Relaxed point defects in Fe7Pt6 (R-3m)

Each is one defect in a periodic cell, named by the atoms that it adds and removes. Nearby atoms may have rearranged, and its site needn't be the most stable one. Unless it was free, the lattice is the bulk crystal's, which may come from another functional.

One interstitial S atom (Fe56Pt48S, net moment 178.5 μB), relaxed in r2SCAN with the lattice free:
105
Lattice="-4.8625 -8.4526 -0.0189 -9.725 0 0 0 22.5004 -17.3376" pbc="T T T"
Pt -4.857 16.865 -17.05
Pt -7.29 21.086 -17.054
Pt -2.422 21.087 -17.051
Pt -9.721 16.868 -17.032
Fe -9.721 12.621 -15.372
Fe -4.857 12.62 -15.381
Fe -8.501 14.745 -15.358
Fe -6.074 14.747 -15.366
Fe -3.631 14.751 -15.361
Fe -7.291 16.854 -15.352
Fe -8.514 18.968 -15.353
Fe -10.939 14.75 -15.349
Fe -2.422 16.854 -15.345
Fe -6.071 18.968 -15.349
Fe -3.646 18.968 -15.348
Fe -1.205 18.967 -15.347
Pt -12.15 12.627 -14.332
Pt -7.287 12.626 -14.326
Pt -9.717 16.847 -14.279
Pt -4.86 16.851 -14.3
Pt -9.725 11.215 -13.074
Pt -4.862 11.223 -13.07
Pt -4.841 14.032 -13.066
Pt -7.293 15.447 -13.07
Pt -12.17 9.812 -13.045
Pt -7.292 9.815 -13.034
Pt -9.715 14.029 -13.044
Pt -2.423 15.461 -13.038
Pt -9.709 8.411 -11.773
Pt -7.298 12.62 -11.783
Pt -2.418 12.639 -11.794
Pt -4.856 8.391 -11.742
Fe -10.893 6.272 -10.829
Fe -6.056 6.266 -10.751
Fe -12.135 8.41 -10.756
Fe -10.983 10.51 -10.769
Fe -6.125 10.588 -10.751
Fe -9.718 12.605 -10.752
Fe -4.837 12.652 -10.761
Fe -13.315 6.239 -10.748
Fe -8.489 6.289 -10.739
Fe -7.298 8.435 -10.709
Fe -8.529 10.512 -10.728
Fe -3.667 10.517 -10.706
Pt -7.449 3.965 -9.083
Pt -12.135 4.317 -9.009
Pt -9.588 8.431 -8.99
Pt -5.181 8.88 -9.034
Fe -9.835 2.945 -8.674
Fe -11.657 7.021 -8.689
Fe -7.258 7.021 -8.689
S -4.055 7.021 -8.689
Fe -9.835 11.096 -8.704
Pt -9.588 5.61 -8.388
Pt -2.41 9.724 -8.369
Pt -5.181 5.161 -8.343
Pt -7.449 10.076 -8.294
Fe -3.667 3.524 -6.672
Fe -7.298 5.606 -6.669
Fe -9.718 1.436 -6.625
Fe -4.837 1.389 -6.617
Fe -10.983 3.531 -6.609
Fe -8.529 3.529 -6.649
Fe -6.125 3.453 -6.626
Fe -2.41 5.631 -6.622
Fe -8.489 7.752 -6.639
Fe -6.056 7.775 -6.626
Fe -3.59 7.802 -6.63
Fe -1.168 7.769 -6.549
Pt -12.143 1.402 -5.584
Pt -7.298 1.421 -5.595
Pt -9.709 5.63 -5.605
Pt -4.856 5.65 -5.635
Pt -12.148 -1.42 -4.339
Pt -7.293 -1.406 -4.307
Pt -9.715 0.012 -4.333
Pt -4.841 0.009 -4.312
Pt -9.725 2.826 -4.304
Pt -4.862 2.818 -4.307
Pt -7.292 4.226 -4.344
Pt -2.445 4.229 -4.333
Pt -9.717 -2.806 -3.098
Pt -4.86 -2.81 -3.077
Pt -7.287 1.415 -3.052
Pt -2.425 1.414 -3.045
Fe -13.371 -4.927 -2.029
Fe -10.93 -4.926 -2.03
Fe -8.514 -4.927 -2.025
Fe -6.071 -4.927 -2.028
Fe -12.147 -2.813 -2.033
Fe -7.291 -2.812 -2.025
Fe -10.939 -0.709 -2.028
Fe -8.501 -0.704 -2.02
Fe -6.074 -0.706 -2.012
Fe -3.631 -0.71 -2.016
Fe -9.721 1.42 -2.006
Fe -4.857 1.421 -1.996
Pt -12.147 -7.045 -0.326
Pt -7.29 -7.045 -0.324
Pt -9.721 -2.827 -0.345
Pt -4.857 -2.824 -0.327
Fe -12.151 -4.23 -0.02
Fe -7.288 -4.23 -0.02
Fe -9.72 -0.002 -0.015
Fe -4.857 -0.004 -0.006
